Relaxed point defects in Sn2O3 (R-3)

Each is one defect in a periodic cell, named by the atoms that it adds and removes. Nearby atoms may have rearranged, and its site needn't be the most stable one. Unless it was free, the lattice is the bulk crystal's, which may come from another functional.

Te in place of one Sn atom (O36Sn23Te, charge -2), loosely relaxed in r2SCAN+rVV10:
60
Lattice="5.314 -9.2041 0 -2.657 -7.6701 6.8674 -7.971 -1.534 -6.8674" pbc="T T T"
O -3.751 -8.892 -5.648
O -6.216 -4.578 -5.637
Sn -5.249 -6.241 -4.623
Te -4.024 -11.634 -3.713
Sn 0.042 -9.144 -2.373
Sn -2.701 -13.954 -2.346
Sn -5.488 -9.08 -2.296
Sn -2.616 -4.544 -2.295
O -4.399 -10.815 -1.279
O 0.952 -10.836 -1.324
O -1.809 -9.189 -1.277
O -1.73 -12.281 -1.247
O -4.355 -7.615 -1.167
O 0.99 -7.528 -1.24
O -1.701 -6.181 -1.244
O -4.475 -4.644 -1.228
O -1.649 -2.974 -1.165
O -4.457 -13.859 -1.072
O 3.533 -9.153 -1.149
O 0.835 -4.506 -1.123
O -7.07 -12.17 -1.017
O -7.161 -9.212 -1.021
O -7.02 -6.313 -0.989
O -4.344 -16.845 -0.911
Sn 0.011 -12.293 -0.17
Sn -2.62 -10.744 -0.194
Sn 2.645 -10.71 -0.138
Sn -2.609 -7.668 -0.111
Sn 0.019 -6.1 -0.106
Sn -5.268 -12.277 -0.045
Sn 2.697 -7.598 -0.036
Sn -5.263 -6.153 -0.017
Sn -5.283 -15.341 0.129
Sn 0.027 -3.033 0.098
Sn -7.925 -10.704 0.215
Sn -7.91 -7.697 0.236
O -0.885 -10.789 0.927
O 1.735 -9.188 0.889
O -3.496 -12.162 1.019
O 1.722 -12.215 0.954
O -3.389 -9.229 0.985
O -0.882 -7.615 0.985
O -3.49 -6.176 1.027
O -0.726 -13.772 1.072
O -6.065 -10.804 1.13
O 1.677 -6.155 1.071
O -0.843 -4.621 1.067
O -3.514 -15.328 1.235
O -6.055 -13.726 1.167
O 4.218 -10.876 1.17
O -6.059 -7.581 1.238
O -8.441 -9.206 1.418
Sn 0.02 -9.235 2.093
Sn -2.55 -13.697 2.184
Sn -5.149 -9.229 2.221
Sn -2.675 -4.538 2.159
Sn 0.05 -12.176 4.664
Sn -2.52 -7.619 4.77
O 0.972 -13.774 5.713
O -1.71 -9.194 5.945

Te in place of one Sn atom (O36Sn23Te, charge -4), loosely relaxed in r2SCAN+rVV10:
60
Lattice="5.314 -9.2041 0 -2.657 -7.6701 6.8674 -7.971 -1.534 -6.8674" pbc="T T T"
O -3.754 -8.971 -5.671
O -6.272 -4.565 -5.635
Sn -5.337 -6.217 -4.628
Te -5.259 -12.295 -3.451
Sn -2.628 -4.577 -2.391
Sn -2.784 -13.804 -2.264
Sn -5.377 -9.327 -2.266
Sn 0.011 -9.12 -2.342
O 0.954 -10.809 -1.374
O -4.569 -4.637 -1.389
O -1.681 -2.984 -1.377
O 3.522 -9.111 -1.288
O 1.011 -7.481 -1.321
O -1.702 -6.188 -1.303
O -1.784 -12.166 -1.208
O -1.803 -9.201 -1.184
O -4.335 -7.661 -1.175
O 0.825 -4.5 -1.188
O -7.061 -6.285 -1.062
O -7.087 -9.25 -1.001
O -4.328 -16.825 -0.925
O -4.388 -10.684 -0.888
O -4.332 -13.833 -0.8
O -7.064 -12.236 -0.804
Sn 0.027 -12.279 -0.245
Sn 2.704 -10.71 -0.204
Sn 0.031 -6.065 -0.16
Sn -2.599 -7.628 -0.087
Sn 2.726 -7.583 -0.124
Sn -5.264 -6.151 -0.133
Sn 0.028 -3.016 -0.061
Sn -2.584 -10.693 0.027
Sn -5.247 -12.255 0.144
Sn -5.258 -15.363 0.225
Sn -7.941 -10.709 0.25
Sn -7.889 -7.703 0.18
O 1.78 -12.324 0.744
O 1.723 -9.156 0.746
O -0.841 -7.559 0.944
O -3.52 -6.12 0.943
O -0.973 -1.63 0.895
O -0.74 -13.773 0.968
O -0.784 -10.814 0.994
O 1.717 -6.142 0.998
O -0.833 -4.593 1.01
O -3.454 -12.134 1.23
O -3.296 -9.132 1.176
O -6.061 -7.541 1.183
O -3.476 -15.4 1.301
O -6.04 -13.765 1.307
O -6.122 -10.804 1.309
O -8.464 -9.175 1.39
Sn 0.147 -9.214 2.125
Sn -2.622 -4.485 2.136
Sn -2.454 -13.759 2.235
Sn -5.169 -9.141 2.264
Sn 0.242 -12.126 4.589
Sn -2.481 -7.594 4.71
O 1.086 -13.743 5.716
O -1.589 -9.199 5.792

Te in place of one Sn atom (O36Sn23Te, charge -3, atomic moments summing to 0.7 μB), loosely relaxed in r2SCAN+rVV10:
60
Lattice="5.314 -9.2041 0 -2.657 -7.6701 6.8674 -7.971 -1.534 -6.8674" pbc="T T T"
O -3.737 -8.949 -5.664
O -6.23 -4.578 -5.662
Sn -5.316 -6.23 -4.616
Te -5.027 -12.211 -3.542
Sn 0.016 -9.124 -2.357
Sn -2.62 -4.572 -2.368
Sn -2.718 -13.845 -2.272
Sn -5.385 -9.252 -2.259
O 0.952 -10.817 -1.372
O -4.542 -4.632 -1.354
O 1.017 -7.506 -1.289
O -1.685 -6.187 -1.292
O -1.649 -2.988 -1.323
O -1.772 -12.185 -1.218
O -1.806 -9.2 -1.216
O 3.539 -9.127 -1.241
O -4.336 -7.641 -1.181
O 0.855 -4.496 -1.159
O -4.405 -10.703 -0.951
O -7.109 -9.229 -1.017
O -7.051 -6.283 -1.049
O -4.334 -16.814 -0.938
O -4.399 -13.814 -0.911
O -7.013 -12.178 -0.919
Sn 0.023 -12.278 -0.226
Sn 2.687 -10.722 -0.219
Sn -2.596 -7.64 -0.102
Sn 2.722 -7.602 -0.08
Sn -5.261 -6.148 -0.111
Sn 0.041 -6.083 -0.147
Sn -2.596 -10.7 -0.025
Sn 0.023 -3.018 0.011
Sn -5.243 -12.251 0.135
Sn -5.269 -15.344 0.184
Sn -7.927 -10.7 0.229
Sn -7.901 -7.693 0.187
O 1.763 -12.297 0.799
O 1.738 -9.187 0.796
O -3.507 -6.136 0.948
O -0.731 -13.772 0.989
O 4.248 -10.892 1.023
O -0.809 -10.802 0.977
O -0.847 -7.581 0.952
O 1.707 -6.157 1.03
O -0.825 -4.616 1.024
O -3.317 -9.149 1.131
O -3.452 -12.147 1.186
O -6.064 -7.545 1.185
O -3.488 -15.357 1.259
O -6.053 -13.753 1.266
O -6.119 -10.802 1.285
O -8.464 -9.176 1.384
Sn 0.096 -9.205 2.108
Sn -2.638 -4.521 2.138
Sn -2.466 -13.754 2.219
Sn -5.166 -9.146 2.255
Sn 0.149 -12.14 4.651
Sn -2.487 -7.6 4.721
O 1.033 -13.749 5.723
O -1.647 -9.188 5.866

Te in place of one Sn atom (O36Sn23Te, charge -1, atomic moments summing to 0.7 μB), loosely relaxed in r2SCAN+rVV10:
60
Lattice="5.314 -9.2041 0 -2.657 -7.6701 6.8674 -7.971 -1.534 -6.8674" pbc="T T T"
O -6.204 -4.576 -5.705
O -3.746 -8.928 -5.634
Sn -5.28 -6.207 -4.646
Te -3.81 -11.601 -3.815
Sn 0.022 -9.166 -2.341
Sn -5.401 -9.147 -2.275
Sn -2.624 -4.545 -2.291
Sn -2.688 -13.889 -2.192
O -4.345 -10.832 -1.251
O 0.937 -10.822 -1.255
O -1.729 -12.271 -1.171
O -1.82 -9.205 -1.222
O -4.37 -7.613 -1.183
O 0.973 -7.572 -1.199
O -1.714 -6.187 -1.232
O -4.484 -4.609 -1.212
O 0.834 -4.545 -1.161
O -1.661 -2.969 -1.159
O -4.473 -13.856 -1.074
O -7.037 -12.166 -1.067
O -7.131 -9.18 -1.097
O 3.522 -9.164 -1.122
O -7.046 -6.241 -1.074
O -9.677 -7.623 -0.971
Sn 0.025 -12.278 -0.094
Sn -2.621 -10.735 -0.095
Sn 2.65 -10.716 -0.106
Sn -2.623 -7.667 -0.095
Sn -5.272 -6.134 -0.051
Sn 0.013 -6.115 -0.103
Sn -5.271 -12.276 -0.029
Sn 2.682 -7.616 -0.009
Sn 0.048 -3.049 0.028
Sn -5.307 -15.358 0.13
Sn -7.922 -10.7 0.128
Sn -7.935 -7.688 0.158
O 1.751 -12.217 1.008
O -0.886 -10.788 1.009
O -3.422 -9.203 1.026
O 1.779 -9.205 0.98
O -0.899 -7.605 1.015
O -3.512 -6.172 1.019
O -0.74 -13.791 1.076
O -3.514 -12.183 1.061
O -6.084 -10.782 1.093
O 1.673 -6.156 1.081
O -0.82 -4.608 1.053
O -3.515 -15.33 1.181
O -6.083 -13.736 1.159
O 4.289 -10.868 1.156
O -6.106 -7.557 1.152
O -8.469 -9.208 1.316
Sn 0.016 -9.201 2.141
Sn -2.563 -13.74 2.207
Sn -5.224 -9.195 2.207
Sn -2.643 -4.582 2.158
Sn 0.061 -12.208 4.648
Sn -2.571 -7.619 4.727
O 0.961 -13.797 5.731
O -1.705 -9.209 5.861

Te in place of one Sn atom (O84Sn55Te, charge +1, atomic moments summing to 0.7 μB), relaxed in r2SCAN+rVV10:
140
Lattice="10.628 9.2041 0 -2.657 13.8062 0 2.657 7.6701 13.7349" pbc="T T T"
Sn 0.002 6.13 0.014
Sn 5.308 6.131 0.004
Sn 2.653 7.665 -0.001
Sn 2.649 10.736 0.017
Sn 0.003 12.277 0.024
Sn 5.305 12.268 0.001
Sn 0.008 15.324 0.038
Sn 5.314 15.335 0.013
Sn 2.655 16.868 0.003
Sn 7.973 16.866 -0.001
O 1.734 3.006 1.137
O 4.508 4.599 1.125
O 1.74 6.192 1.125
O -0.928 7.599 1.125
O 4.395 7.614 1.113
O 1.842 9.191 1.128
O 7.17 9.189 1.112
O -0.924 10.792 1.13
O 4.4 10.789 1.12
O 1.738 12.21 1.14
O 7.059 12.19 1.121
O -0.84 13.794 1.123
O 4.51 13.796 1.131
O 9.821 13.764 1.12
O 1.751 15.401 1.141
O 7.054 15.405 1.13
O 4.395 16.82 1.119
O 7.162 18.428 1.109
O 4.412 20.024 1.107
O 9.755 10.697 1.186
O 7.086 21.501 1.153
Sn 2.668 4.607 2.24
Sn 0.005 9.19 2.237
Sn 5.305 9.198 2.235
Sn 2.667 13.801 2.246
Sn 7.971 13.804 2.231
Sn 5.311 18.407 2.223
Te 7.677 22.985 2.265
Sn 2.644 10.734 4.638
Sn -0.012 15.34 4.634
Sn 5.297 15.337 4.64
Sn 10.611 15.339 4.638
Sn 2.643 19.94 4.641
Sn 7.948 10.737 4.654
Sn 7.95 19.949 4.656
O 0.903 4.535 5.732
O 3.457 6.137 5.74
O 0.905 7.727 5.739
O 6.224 7.724 5.744
O 3.56 9.136 5.739
O 0.798 10.742 5.734
O 6.115 10.735 5.739
O 3.566 12.325 5.742
O 8.874 12.329 5.738
O 0.905 13.744 5.734
O 6.217 13.738 5.737
O 3.458 15.34 5.742
O 8.769 15.344 5.739
O 0.909 16.927 5.736
O 6.22 16.933 5.738
O 3.559 18.342 5.74
O 8.866 18.353 5.726
O 6.116 19.941 5.744
O 8.879 21.548 5.724
O 6.219 22.939 5.731
O 8.748 24.539 5.71
Sn -0.016 18.404 6.85
Sn 10.612 18.41 6.848
Sn 2.639 7.667 6.863
Sn 5.296 9.196 6.858
Sn -0.014 12.273 6.855
Sn 5.299 12.269 6.864
Sn 10.613 12.268 6.853
Sn 2.643 13.802 6.853
Sn 7.955 13.806 6.855
Sn 2.642 16.87 6.863
Sn 7.952 16.874 6.858
Sn 5.295 18.402 6.859
Sn 5.298 21.472 6.866
Sn 7.954 23.011 6.859
O 1.823 6.126 7.974
O 4.378 7.726 7.982
O 1.715 9.144 7.975
O 4.484 10.73 7.976
O 1.721 12.332 7.977
O 7.039 12.33 7.976
O 4.375 13.743 7.978
O 9.692 13.745 7.972
O 1.825 15.332 7.975
O 7.139 15.336 7.975
O 4.379 16.931 7.981
O 9.691 16.941 7.97
O 1.715 18.344 7.976
O 7.033 18.348 7.975
O 4.484 19.935 7.979
O 9.789 19.941 7.963
O 7.04 21.535 7.975
O 4.378 22.952 7.976
O 9.691 22.952 7.97
O 7.14 24.541 7.975
O 9.696 26.128 7.965
Sn 2.642 10.735 9.074
Sn 7.956 10.738 9.078
Sn -0.012 15.337 9.073
Sn 5.297 15.333 9.078
Sn 10.61 15.34 9.069
Sn 2.642 19.933 9.079
Sn 7.957 19.936 9.077
Sn 2.684 7.669 11.507
Sn 5.33 12.264 11.507
Sn 2.682 16.873 11.503
Sn 7.927 16.879 11.484
Sn 5.308 21.473 11.517
Sn 10.636 21.458 11.529
Sn 7.974 26.077 11.522
O 3.582 9.252 12.636
O 6.225 10.666 12.637
O 3.479 12.283 12.608
O 6.236 13.86 12.62
O 3.57 15.272 12.624
O 8.865 15.273 12.584
O 0.824 16.852 12.598
O 6.114 16.878 12.619
O 3.57 18.466 12.639
O 8.879 18.465 12.6
O 0.917 19.878 12.625
O 6.226 19.876 12.625
O 3.474 21.476 12.628
O 8.801 21.473 12.634
O 11.547 23.045 12.635
O 6.241 23.064 12.627
O 8.888 24.482 12.625
O 6.138 26.08 12.626
O 8.925 27.703 12.649
O 11.475 16.88 12.653
O 11.578 19.833 12.667
Sn 2.703 10.747 13.72
Sn 10.587 15.344 13.682
Sn 10.59 18.396 13.72
Sn 10.672 27.587 13.713

Te in place of one Sn atom (O36Sn23Te, charge +2), relaxed in HSE06:
60
Lattice="5.314 -9.2041 0 -2.657 -7.6701 6.8674 -7.971 -1.534 -6.8674" pbc="T T T"
O -6.24 -4.516 -5.763
O -3.487 -9.286 -5.688
Te -2.637 -10.751 -4.84
Sn -5.301 -6.152 -4.667
Sn -2.635 -13.745 -2.217
Sn -5.314 -9.185 -2.172
Sn -0.072 -9.2 -2.216
Sn -2.674 -4.591 -2.188
O -4.482 -13.788 -1.134
O -7.03 -12.259 -1.125
O -1.732 -12.178 -1.105
O -4.396 -10.795 -1.104
O 0.894 -10.784 -1.127
O -7.213 -9.2 -1.077
O -1.89 -9.193 -1.114
O 3.502 -9.206 -1.076
O -9.715 -7.647 -1.07
O -4.409 -7.606 -1.081
O 0.893 -7.632 -1.13
O -7.041 -6.158 -1.142
O -1.751 -6.184 -1.09
O -4.502 -4.581 -1.095
O 0.834 -4.635 -1.137
O -1.699 -2.96 -1.058
Sn -7.952 -10.792 -0.061
Sn -5.273 -15.31 -0.049
Sn -5.299 -12.273 0.009
Sn -0.007 -12.261 0.016
Sn -2.662 -10.727 0.028
Sn 2.611 -10.728 -0.044
Sn -2.667 -7.665 0.024
Sn 2.61 -7.692 -0.042
Sn -7.949 -7.615 -0.048
Sn -5.31 -6.116 0.012
Sn -0.011 -6.148 -0.003
Sn 0.045 -3.111 -0.047
O -3.596 -15.432 1.106
O -6.112 -13.847 1.096
O -0.813 -13.798 1.119
O -3.581 -12.213 1.125
O 1.763 -12.18 1.111
O -6.273 -10.798 1.092
O -0.916 -10.782 1.117
O -3.473 -9.201 1.136
O 1.9 -9.207 1.124
O -6.273 -7.607 1.103
O -0.915 -7.608 1.12
O -3.585 -6.188 1.125
O 1.76 -6.22 1.082
O -0.773 -4.576 1.109
O 4.481 -10.661 1.156
O -8.933 -9.219 1.161
Sn -2.646 -13.813 2.223
Sn -5.315 -9.21 2.21
Sn 0.012 -9.207 2.22
Sn -2.637 -4.606 2.206
Sn 0.02 -12.315 4.634
Sn -2.667 -7.663 4.62
O 0.961 -13.941 5.788
O -1.744 -9.25 5.774

Te in place of one Sn atom (O36Sn23Te, charge +1, atomic moments summing to 0.7 μB), loosely relaxed in HSE06:
60
Lattice="5.314 -9.2041 0 -2.657 -7.6701 6.8674 -7.971 -1.534 -6.8674" pbc="T T T"
O -3.514 -9.262 -5.692
O -6.229 -4.543 -5.741
Sn -5.298 -6.157 -4.655
Te -2.914 -10.77 -4.649
Sn -0.029 -9.189 -2.256
Sn -2.659 -13.795 -2.203
Sn -5.327 -9.211 -2.21
Sn -2.65 -4.579 -2.217
O 0.915 -10.797 -1.165
O -1.871 -9.205 -1.166
O -4.498 -13.788 -1.12
O -7.044 -12.222 -1.06
O -1.731 -12.198 -1.135
O -4.395 -10.805 -1.112
O -7.147 -9.205 -1.103
O 3.511 -9.197 -1.083
O -9.694 -7.614 -1.088
O -4.392 -7.61 -1.13
O 0.922 -7.618 -1.14
O -7.061 -6.189 -1.118
O -1.725 -6.187 -1.136
O -4.497 -4.59 -1.143
O 0.848 -4.619 -1.135
O -1.681 -2.969 -1.077
Sn 2.627 -10.733 -0.062
Sn -5.255 -15.326 -0.012
Sn -5.3 -12.269 0.029
Sn 0.003 -12.268 -0.029
Sn -7.953 -10.723 0.036
Sn -2.654 -10.733 -0.013
Sn -7.95 -7.679 0.023
Sn -2.653 -7.668 -0.033
Sn 2.632 -7.681 -0.03
Sn -5.306 -6.13 -0.031
Sn 0.003 -6.14 -0.024
Sn 0.062 -3.089 -0.032
O -3.561 -15.396 1.116
O -6.095 -13.848 1.127
O -0.784 -13.798 1.089
O -3.553 -12.211 1.111
O 1.76 -12.193 1.076
O -6.216 -10.799 1.137
O -0.904 -10.784 1.071
O 4.44 -10.701 1.141
O -8.79 -9.201 1.117
O -3.441 -9.197 1.099
O 1.878 -9.216 1.093
O -6.208 -7.594 1.108
O -0.91 -7.614 1.076
O -3.562 -6.183 1.068
O 1.751 -6.218 1.091
O -0.78 -4.582 1.087
Sn -2.608 -13.802 2.207
Sn -5.27 -9.19 2.208
Sn 0.005 -9.209 2.188
Sn -2.643 -4.615 2.175
Sn 0.052 -12.266 4.676
Sn -2.623 -7.659 4.652
O 0.971 -13.913 5.81
O -1.719 -9.262 5.768

Te in place of one Sn atom (O36Sn23Te), relaxed in HSE06:
60
Lattice="5.314 -9.2041 0 -2.657 -7.6701 6.8674 -7.971 -1.534 -6.8674" pbc="T T T"
O -3.641 -9.25 -5.655
O -6.2 -4.556 -5.743
Sn -5.297 -6.156 -4.65
Te -3.314 -10.813 -4.451
Sn -0.028 -9.177 -2.294
Sn -2.681 -13.816 -2.196
Sn -5.316 -9.184 -2.241
Sn -2.633 -4.566 -2.233
O 0.906 -10.812 -1.205
O -7.098 -9.205 -1.158
O -1.859 -9.2 -1.172
O -4.356 -7.586 -1.15
O 0.918 -7.575 -1.16
O -4.494 -4.579 -1.17
O -4.5 -13.85 -1.095
O -7.034 -12.228 -1.059
O -1.744 -12.21 -1.146
O -4.384 -10.82 -1.14
O 3.483 -9.191 -1.107
O -7.055 -6.198 -1.118
O -1.72 -6.174 -1.147
O 0.843 -4.579 -1.122
O -1.673 -2.978 -1.098
O -9.691 -7.647 -1.026
Sn -0.007 -12.262 -0.054
Sn 2.617 -10.74 -0.087
Sn -5.282 -6.117 -0.053
Sn -5.279 -12.306 0.007
Sn -2.66 -10.728 -0.031
Sn -2.64 -7.662 -0.036
Sn 2.613 -7.674 -0.028
Sn 0.002 -6.11 -0.031
Sn 0.064 -3.043 0.007
Sn -5.264 -15.386 0.068
Sn -7.907 -10.708 0.058
Sn -7.908 -7.702 0.053
O 1.782 -9.223 1.018
O -3.531 -15.394 1.134
O -6.087 -13.857 1.15
O -0.774 -13.794 1.071
O -3.53 -12.227 1.089
O 1.737 -12.199 1.053
O -6.137 -10.842 1.124
O -0.915 -10.785 1.057
O 4.349 -10.744 1.117
O -3.436 -9.193 1.088
O -6.131 -7.566 1.097
O -0.909 -7.596 1.074
O -3.537 -6.158 1.051
O 1.728 -6.2 1.096
O -0.786 -4.567 1.093
O -8.495 -9.206 1.182
Sn -2.588 -13.802 2.2
Sn -5.288 -9.201 2.193
Sn -0.006 -9.209 2.173
Sn -2.649 -4.592 2.17
Sn 0.049 -12.271 4.699
Sn -2.618 -7.655 4.691
O 0.978 -13.905 5.828
O -1.7 -9.237 5.797

Te in place of one Sn atom (O36Sn23Te, charge -1, atomic moments summing to 0.7 μB), relaxed in HSE06:
60
Lattice="5.314 -9.2041 0 -2.657 -7.6701 6.8674 -7.971 -1.534 -6.8674" pbc="T T T"
O -6.2 -4.57 -5.713
O -3.747 -8.927 -5.65
Sn -5.279 -6.208 -4.665
Te -3.803 -11.642 -3.83
Sn -5.393 -9.155 -2.263
Sn 0.024 -9.163 -2.324
Sn -2.622 -4.54 -2.268
Sn -2.701 -13.879 -2.175
O -1.73 -12.269 -1.166
O -4.338 -10.838 -1.241
O 0.936 -10.823 -1.244
O -1.82 -9.204 -1.216
O -4.371 -7.608 -1.176
O 0.975 -7.57 -1.183
O -1.712 -6.184 -1.22
O -4.485 -4.607 -1.203
O 0.834 -4.546 -1.15
O -4.48 -13.857 -1.066
O -7.038 -12.164 -1.056
O -7.128 -9.178 -1.099
O 3.523 -9.172 -1.103
O -7.05 -6.235 -1.074
O -1.661 -2.965 -1.138
O -4.364 -16.823 -0.965
Sn 0.022 -12.277 -0.096
Sn -2.622 -10.732 -0.096
Sn 2.643 -10.717 -0.1
Sn -2.624 -7.667 -0.098
Sn -5.274 -6.13 -0.054
Sn 0.014 -6.115 -0.099
Sn -5.27 -12.273 -0.029
Sn 2.686 -7.615 -0.007
Sn 0.053 -3.051 0.03
Sn -5.315 -15.359 0.129
Sn -7.918 -10.692 0.128
Sn -7.934 -7.69 0.152
O 1.744 -12.216 1.003
O -0.887 -10.788 0.997
O -3.418 -9.2 1.018
O 1.785 -9.204 0.979
O -0.901 -7.605 1.006
O -3.514 -6.173 1.009
O -0.814 -4.606 1.049
O -0.744 -13.79 1.065
O -6.084 -13.734 1.147
O -3.513 -12.183 1.052
O -6.083 -10.783 1.086
O -6.107 -7.555 1.138
O 1.675 -6.157 1.071
O -3.517 -15.333 1.164
O 4.28 -10.888 1.166
O -8.451 -9.203 1.304
Sn 0.017 -9.202 2.124
Sn -2.644 -4.584 2.14
Sn -2.568 -13.746 2.187
Sn -5.225 -9.193 2.188
Sn 0.06 -12.207 4.662
Sn -2.572 -7.618 4.747
O 0.956 -13.799 5.73
O -1.706 -9.206 5.877

Te in place of one Sn atom (O36Sn23Te, charge -2), loosely relaxed in HSE06:
60
Lattice="5.314 -9.2041 0 -2.657 -7.6701 6.8674 -7.971 -1.534 -6.8674" pbc="T T T"
O -3.757 -8.876 -5.663
O -6.21 -4.574 -5.657
Sn -5.245 -6.237 -4.646
Te -4.054 -11.654 -3.735
Sn 0.048 -9.147 -2.355
Sn -2.709 -13.937 -2.334
Sn -5.475 -9.095 -2.287
Sn -2.615 -4.535 -2.269
O -4.376 -10.822 -1.276
O 0.955 -10.833 -1.299
O -1.802 -9.187 -1.263
O -1.723 -12.274 -1.233
O -4.354 -7.615 -1.164
O 0.988 -7.527 -1.221
O -1.702 -6.177 -1.229
O -4.47 -4.639 -1.208
O -4.472 -13.859 -1.078
O 3.533 -9.159 -1.117
O 0.831 -4.507 -1.115
O -1.654 -2.968 -1.142
O -7.065 -12.164 -1.023
O -7.157 -9.21 -1.034
O -7.014 -6.32 -0.986
O -4.349 -16.845 -0.908
Sn 0.012 -12.291 -0.159
Sn -2.614 -10.741 -0.189
Sn -5.263 -12.273 -0.058
Sn 2.642 -10.712 -0.116
Sn -2.611 -7.669 -0.113
Sn 0.019 -6.099 -0.102
Sn 2.695 -7.596 -0.029
Sn -5.266 -6.156 -0.019
Sn -5.294 -15.338 0.119
Sn 0.028 -3.031 0.098
Sn -7.92 -10.699 0.202
Sn -7.907 -7.699 0.226
O -0.884 -10.788 0.931
O 1.737 -9.185 0.898
O -3.495 -12.166 1.007
O 1.718 -12.215 0.965
O -3.382 -9.226 0.983
O -0.887 -7.611 0.982
O -3.493 -6.177 1.02
O -0.727 -13.778 1.065
O -6.058 -13.72 1.144
O -6.063 -10.805 1.11
O 1.674 -6.152 1.066
O -0.835 -4.618 1.063
O -3.519 -15.33 1.21
O 4.213 -10.897 1.191
O -6.056 -7.587 1.225
O -8.424 -9.205 1.392
Sn 0.019 -9.231 2.084
Sn -2.666 -4.543 2.145
Sn -2.558 -13.709 2.16
Sn -5.152 -9.235 2.2
Sn 0.047 -12.177 4.674
Sn -2.531 -7.621 4.788
O 0.96 -13.778 5.709
O -1.713 -9.193 5.952

Te in place of one Sn atom (O36Sn23Te, charge -3, atomic moments summing to 0.7 μB), relaxed in HSE06:
60
Lattice="5.314 -9.2041 0 -2.657 -7.6701 6.8674 -7.971 -1.534 -6.8674" pbc="T T T"
O -3.742 -8.927 -5.674
O -6.229 -4.574 -5.677
Sn -5.315 -6.224 -4.635
Te -5.018 -12.216 -3.55
Sn -2.729 -13.834 -2.269
Sn -5.386 -9.251 -2.254
Sn 0.022 -9.12 -2.341
Sn -2.621 -4.574 -2.35
O 0.951 -10.816 -1.354
O 1.016 -7.503 -1.272
O -1.685 -6.186 -1.275
O -4.537 -4.632 -1.331
O -1.658 -2.995 -1.316
O -1.767 -12.183 -1.209
O -1.803 -9.192 -1.206
O 3.538 -9.129 -1.222
O -4.333 -7.638 -1.17
O 0.857 -4.499 -1.152
O -4.402 -10.709 -0.955
O -7.112 -9.23 -1.022
O -7.043 -6.288 -1.039
O -4.335 -16.815 -0.928
O -4.408 -13.815 -0.912
O -7.013 -12.177 -0.918
Sn 0.02 -12.28 -0.218
Sn 2.689 -10.726 -0.21
Sn -2.597 -7.638 -0.095
Sn 2.723 -7.6 -0.074
Sn -5.261 -6.148 -0.104
Sn 0.041 -6.083 -0.142
Sn -2.597 -10.698 -0.033
Sn 0.022 -3.021 0.006
Sn -5.244 -12.252 0.125
Sn -5.274 -15.342 0.178
Sn -7.925 -10.697 0.221
Sn -7.894 -7.695 0.184
O 1.754 -12.287 0.807
O 1.744 -9.187 0.797
O -0.734 -13.774 0.99
O 4.245 -10.91 1.011
O -0.817 -10.801 0.969
O -0.849 -7.581 0.952
O 1.705 -6.156 1.027
O -3.509 -6.136 0.952
O -0.821 -4.615 1.018
O -3.318 -9.152 1.121
O -3.489 -15.358 1.243
O -6.056 -13.75 1.249
O -3.452 -12.15 1.168
O -6.059 -7.552 1.181
O -6.117 -10.804 1.266
O -8.445 -9.176 1.367
Sn 0.103 -9.214 2.093
Sn -2.634 -4.506 2.125
Sn -2.477 -13.759 2.203
Sn -5.167 -9.155 2.239
Sn 0.154 -12.139 4.661
Sn -2.493 -7.599 4.741
O 1.025 -13.75 5.725
O -1.647 -9.192 5.868

Te in place of one Sn atom (O36Sn23Te, charge -4), relaxed in HSE06:
60
Lattice="5.314 -9.2041 0 -2.657 -7.6701 6.8674 -7.971 -1.534 -6.8674" pbc="T T T"
O -3.76 -8.944 -5.675
O -6.265 -4.562 -5.645
Sn -5.332 -6.214 -4.646
Sn -2.624 -4.571 -2.372
Sn -2.802 -13.788 -2.263
Sn -5.382 -9.343 -2.262
Sn 0.022 -9.116 -2.324
O -4.563 -4.634 -1.373
O -1.688 -2.987 -1.361
O 0.954 -10.807 -1.349
O 3.52 -9.112 -1.261
O 1.011 -7.481 -1.298
O -1.704 -6.184 -1.292
O -1.779 -12.163 -1.204
O -1.797 -9.196 -1.182
O -4.332 -7.66 -1.173
O 0.813 -4.498 -1.17
O -7.056 -6.291 -1.062
O -7.093 -9.253 -1.01
O -4.33 -16.826 -0.914
O -4.38 -10.694 -0.897
O -4.343 -13.834 -0.806
O -7.06 -12.229 -0.805
Sn 0.024 -12.284 -0.239
Sn 2.707 -10.714 -0.188
Sn 0.028 -6.062 -0.155
Sn -2.6 -7.628 -0.089
Sn 2.727 -7.578 -0.114
Sn -5.264 -6.153 -0.139
Sn 0.025 -3.019 -0.052
Sn -2.58 -10.69 0.017
Sn -5.246 -12.256 0.133
Sn -5.259 -15.358 0.224
Sn -7.939 -10.707 0.243
Sn -7.882 -7.704 0.172
O 1.771 -12.317 0.753
O 1.736 -9.156 0.757
O -0.846 -7.555 0.94
O -3.525 -6.124 0.937
O -0.978 -1.646 0.894
O -0.741 -13.779 0.964
O -0.788 -10.814 0.986
O 1.712 -6.139 0.998
O -0.834 -4.593 1.014
O -3.448 -12.138 1.207
O -3.298 -9.135 1.159
O -6.054 -7.549 1.169
O -3.474 -15.4 1.281
O -6.039 -13.76 1.29
O -6.115 -10.803 1.286
O -8.442 -9.173 1.371
Sn 0.155 -9.221 2.114
Sn -2.623 -4.481 2.125
Sn -2.461 -13.764 2.217
Sn -5.169 -9.148 2.243
Te 2.695 -10.776 3.418
Sn 0.259 -12.125 4.594
Sn -2.491 -7.595 4.734
O 1.086 -13.746 5.721
O -1.599 -9.196 5.808
